Relaxed surfaces of Sr3Au8Sn3 (Pnnm)

Miller indices refer to the conventional cell with roughly a = 9.6 Å, b = 14.2 Å, c = 4.7 Å. A slab's termination, or an adsorbate's site, needn't be the most stable one. Unless it was free, the lattice is the bulk crystal's, which may come from another functional.

A (010) slab (16 Au, 6 Sn and 6 Sr atoms), relaxed in r2SCAN:
28
Lattice="4.6898 0 0 0 9.6985 0 0 0 28.2132" pbc="T T F"
Sr 0 0.146 7.846
Sn 0 6.327 7.79
Au 0 3.736 8.508
Au 2.345 7.64 8.527
Au 2.345 2.183 8.822
Au 0 7.505 10.4
Sr 2.345 4.989 10.463
Sn 2.345 9.593 10.514
Au 0 1.731 10.581
Au 2.345 2.209 12.303
Au 2.345 7.616 12.49
Au 0 6.058 12.805
Sn 0 3.369 12.971
Sr 0 9.644 13.307
Sr 2.345 4.795 14.906
Sn 2.345 8.218 15.242
Au 2.345 1.209 15.408
Au 0 2.767 15.723
Au 0 7.058 15.91
Au 2.345 6.58 17.632
Sn 0 4.744 17.699
Sr 0 0.139 17.75
Au 2.345 2.656 17.813
Au 0 7.033 19.392
Au 0 2.791 19.686
Au 2.345 8.586 19.705
Sn 2.345 1.478 20.423
Sr 2.345 4.995 20.367

A (110) slab (64 Au, 24 Sn and 24 Sr atoms), relaxed in r2SCAN:
112
Lattice="9.3796 0 0 0 17.3266 0 0 0 31.4736" pbc="T T F"
Sn 2.322 11.655 7.858
Sn 0.004 2.923 8.077
Au 0.016 5.65 8.515
Au 2.353 14.252 8.669
Sn 2.496 6.641 8.806
Sn 6.907 6.623 8.825
Au 4.7 5.02 8.927
Au 7.011 13.91 8.91
Sr 4.723 9.158 9.124
Au 0.005 12.399 9.145
Sr 7.102 0.302 9.218
Sr 2.292 0.36 9.239
Sr 9.361 9.029 9.188
Au 4.615 12.496 9.247
Au 2.251 3.795 9.372
Au 7.149 3.794 9.399
Au 9.343 15.221 9.544
Au 4.725 15.329 9.549
Au 4.702 2.454 10.331
Au 7.017 11.335 10.319
Au 2.354 10.904 10.559
Au 9.358 2.119 10.681
Au 2.376 7.921 11.245
Au 7.011 7.883 11.274
Sn 4.711 17.2 11.483
Sn 9.367 16.886 11.642
Sr 0.012 5.415 11.658
Sr 4.68 5.524 11.847
Sn 4.737 11.177 11.842
Sn 9.333 11.197 11.794
Sr 2.376 14.075 11.81
Sr 7 14.169 11.95
Au 2.392 2.838 12.001
Au 6.975 2.863 12.034
Au 9.362 8.57 12.787
Au 4.716 8.58 12.926
Au 2.395 17.185 12.891
Au 6.987 17.17 12.984
Au 9.37 12.842 13.942
Au 2.293 7.104 13.97
Au 7.086 7.092 14.039
Au 4.697 12.863 13.967
Sr 2.34 10.417 14.141
Au 4.641 15.696 14.125
Sr 4.692 1.848 14.244
Sr 9.375 1.814 14.238
Sr 7.042 10.42 14.184
Au 0.052 15.674 14.171
Sn 2.358 4.232 14.309
Sn 7.019 4.235 14.353
Au 0.007 5.414 14.945
Au 4.68 5.505 15.009
Au 2.338 13.979 15.08
Au 7.042 14.018 15.144
Sn 0.009 8.115 15.678
Sn 2.346 16.793 15.701
Sn 4.698 8.171 15.796
Sn 7.036 16.82 15.772
Au 2.353 2.268 16.329
Au 7.028 2.307 16.393
Au 9.37 10.781 16.464
Au 4.697 10.873 16.528
Sn 2.329 12.051 17.12
Sn 7.048 12.054 17.164
Sr 0.002 14.439 17.229
Sr 4.685 14.472 17.236
Au 4.742 0.612 17.302
Au 9.331 0.59 17.349
Sr 2.352 5.866 17.29
Sr 7.03 5.869 17.333
Au 2.396 9.194 17.435
Au 0.007 3.423 17.507
Au 4.68 3.444 17.532
Au 6.983 9.183 17.504
Au 0.027 7.706 18.547
Au 2.297 16.443 18.49
Au 7.085 16.428 18.582
Au 4.673 7.716 18.687
Au 2.285 13.423 19.44
Sr 2.31 2.117 19.524
Au 7.082 13.448 19.473
Sn 0.047 5.109 19.632
Sr 9.37 10.762 19.627
Sr 7.066 2.211 19.664
Sn 4.643 5.089 19.68
Sr 4.702 10.872 19.816
Sn 4.677 16.727 19.831
Sn 0.021 16.413 19.991
Au 2.321 8.403 20.199
Au 7.066 8.365 20.228
Au 4.668 14.168 20.793
Au 7.044 5.382 20.914
Au 0.012 13.832 21.142
Au 2.327 4.952 21.154
Au 0.035 0.958 21.925
Au 4.653 1.065 21.929
Au 2.459 12.493 22.075
Au 6.941 12.491 22.101
Au 9.305 3.79 22.226
Sr 6.982 15.926 22.235
Au 4.695 3.887 22.328
Sr 0.033 7.128 22.35
Sr 4.671 7.258 22.286
Sr 2.412 15.984 22.255
Au 0.01 11.266 22.547
Au 2.321 2.376 22.563
Sn 2.217 9.663 22.648
Sn 7.185 9.646 22.667
Au 7.043 2.034 22.805
Au 4.706 10.637 22.959
Sn 4.693 13.364 23.396
Sn 7.012 4.631 23.616

A (231) slab (64 Au, 24 Sn and 24 Sr atoms), relaxed in r2SCAN with the first 54 atoms held:
112
Lattice="13.4922 0 0 -3.7112 17.5622 0 0 0 25.5154" pbc="T T F"
Sn 6.097 0.749 10.563
Au 4.513 9.148 10.616
Au -0.603 12.384 10.833
Au 1.741 8.603 10.944
Au -0.083 17.235 10.875
Sr 8.79 2.661 11.106
Au -0.037 6.157 11.106
Au -1.893 14.871 11.059
Au 8.91 8.236 11.184
Sr 7.009 11.401 11.165
Au 7.086 17.132 11.303
Sr 3.711 5.914 11.38
Sn 10.457 5.914 11.38
Sr 1.856 14.695 11.38
Sn 8.602 14.695 11.38
Au 10.118 12.259 11.457
Sr 0.414 0.428 11.594
Au 12.005 3.593 11.575
Au 7.46 5.672 11.653
Sr -1.367 9.167 11.653
Au 5.604 14.519 11.7
Au 5.681 3.225 11.816
Au 3.794 12.156 11.884
Au 4.314 17.007 11.926
Au 2.909 2.68 12.143
Sn 1.326 11.079 12.196
Sn 6.442 8.305 12.303
Sn 11.213 1.582 13.212
Sn -0.875 16.37 13.319
Au 1.253 7.207 13.372
Au 9.629 10.443 13.589
Au 10.149 15.293 13.631
Au 11.973 6.662 13.7
Au 8.339 12.93 13.815
Sr 5.529 0.72 13.862
Au 10.194 4.215 13.862
Au 5.65 6.294 13.94
Sr 3.749 9.459 13.921
Sr 0.451 3.973 14.136
Sn 7.197 3.973 14.136
Sr -1.405 12.754 14.136
Sn 5.341 12.754 14.136
Au 3.825 15.19 14.059
Au 6.857 10.318 14.213
Au 8.744 1.651 14.331
Au 4.2 3.73 14.409
Sr 8.864 7.226 14.409
Sr 6.934 16.049 14.35
Au 2.344 12.578 14.456
Au 2.421 1.284 14.572
Au 0.534 10.215 14.64
Au 1.054 15.065 14.682
Au 13.141 0.739 14.899
Sn 11.558 9.138 14.952
Sn 9.368 2.802 7.447
Sn 4.378 5.398 7.45
Au 7.153 1.584 8.236
Au 4.923 10.355 8.228
Au 7.551 11.296 8.181
Sr 12.136 4.562 8.269
Au 2.69 14.281 8.32
Au 3.641 7.823 8.383
Sr 10.449 13.313 8.42
Au 1.577 16.765 8.481
Sn 0.294 7.737 8.631
Sn -1.718 16.585 8.591
Sr 3.697 2.289 8.734
Au 1.957 5.502 8.734
Sr 6.9 7.669 8.725
Au -1.185 10.081 8.67
Sr 5.182 16.535 8.711
Au 0.432 1.397 8.76
Sr 1.825 11.144 8.798
Au -0.002 14.346 8.835
Au 7.313 14.068 8.971
Au 8.909 16.397 9.029
Au 11.1 1.405 9.074
Au 9.026 5.037 9.055
Au 10.958 7.44 9.119
Sn 4.8 12.962 9.202
Au 6.154 4.529 9.328
Sn 9.682 10.156 9.372
Sn 1.015 3.563 10.398
Sn 3.147 6.324 15.117
Sn 4.261 17.293 16.143
Au 11.5 5.358 16.187
Sn 9.143 14.488 16.313
Au 6.696 2.447 16.396
Au 6.554 8.482 16.441
Au 8.628 4.85 16.46
Au 5.034 11.052 16.486
Au 6.63 13.382 16.545
Au 0.453 13.103 16.68
Sr -1.374 16.306 16.717
Sr 10.754 2.218 16.79
Au 2.205 4.385 16.781
Sr 0.465 7.598 16.781
Au 3.73 8.49 16.755
Sr 8.761 10.914 16.805
Au 1.636 17.368 16.846
Sn 3.868 2.15 16.884
Sn 2.169 10.864 16.925
Au -1.126 10.685 17.034
Au 0.521 2.064 17.133
Sr 3.494 14.136 17.096
Sr 5.519 5.325 17.247
Au -2.239 13.168 17.196
Au 10.501 8.303 17.28
Au 6.392 16.154 17.334
Au 9.02 17.094 17.287
Sn -0.216 4.489 18.066
Sn 8.287 7.085 18.069

A (001) slab (48 Au, 18 Sn and 18 Sr atoms), relaxed in r2SCAN:
84
Lattice="9.6985 0 0 0 14.3579 0 0 0 27.1246" pbc="T T F"
Sn 1.585 2.45 7.288
Sn 8.114 11.908 7.288
Sr 5.006 2.596 7.63
Sn 0 7.179 7.6
Sr 4.692 11.762 7.63
Au 7.72 5.183 7.719
Au 1.978 9.175 7.719
Au 2.002 5.14 7.788
Au 7.697 9.218 7.788
Au 8.66 2.215 7.858
Au 1.039 12.142 7.858
Au 2.735 0.023 8.055
Sr 4.849 7.179 8.109
Au 6.964 14.335 8.055
Au 2.661 2.093 9.959
Sr 0.043 4.28 10.046
Sn 6.314 4.707 9.982
Au 1.751 7.108 10.015
Au 7.947 7.25 10.015
Sn 3.384 9.65 9.982
Sr 9.655 10.078 10.046
Au 7.038 12.265 9.959
Sr 0 0 10.061
Sn 4.849 0 10.137
Au 6.924 2.008 10.095
Au 3.636 4.91 10.052
Au 6.062 9.448 10.052
Au 2.775 12.35 10.095
Au 6.757 0.014 12.346
Au 7.534 5.41 12.311
Au 2.165 8.948 12.311
Au 2.942 14.344 12.346
Au 8.549 2.187 12.416
Sn 1.534 2.446 12.435
Sr 4.874 2.816 12.409
Au 2.09 5.231 12.387
Sn 0 7.179 12.423
Sr 4.849 7.179 12.375
Au 7.608 9.127 12.387
Sr 4.825 11.542 12.409
Sn 8.165 11.912 12.435
Au 1.15 12.171 12.416
Sr 0 0 14.75
Sn 4.849 0 14.702
Au 6.939 1.948 14.738
Sr 0.024 4.363 14.716
Sn 6.383 4.733 14.69
Au 3.7 4.992 14.708
Au 5.999 9.366 14.708
Sn 3.316 9.625 14.69
Sr 9.674 9.995 14.716
Au 2.759 12.41 14.738
Au 2.684 1.769 14.813
Au 1.907 7.165 14.778
Au 7.791 7.193 14.778
Au 7.014 12.588 14.813
Au 2.075 5.171 17.029
Sn 0 7.179 16.987
Au 7.624 9.187 17.029
Au 6.6 0.071 17.109
Au 8.486 2.269 17.072
Sn 1.465 2.472 17.142
Sr 4.892 2.899 17.078
Sr 4.849 7.179 17.064
Sr 4.806 11.459 17.078
Sn 8.234 11.886 17.142
Au 1.213 12.089 17.072
Au 3.098 14.287 17.109
Au 7.51 5.086 17.165
Au 2.188 9.272 17.165
Sr 0 0 19.015
Au 2.115 7.202 19.069
Au 7.584 7.156 19.069
Au 6.851 2.039 19.337
Au 3.811 4.963 19.267
Au 5.888 9.394 19.267
Au 2.848 12.319 19.337
Au 2.871 1.996 19.405
Au 6.828 12.362 19.405
Sn 4.849 0 19.524
Sr 0.157 4.583 19.495
Sr 9.542 9.775 19.495
Sn 6.434 4.729 19.836
Sn 3.264 9.629 19.836
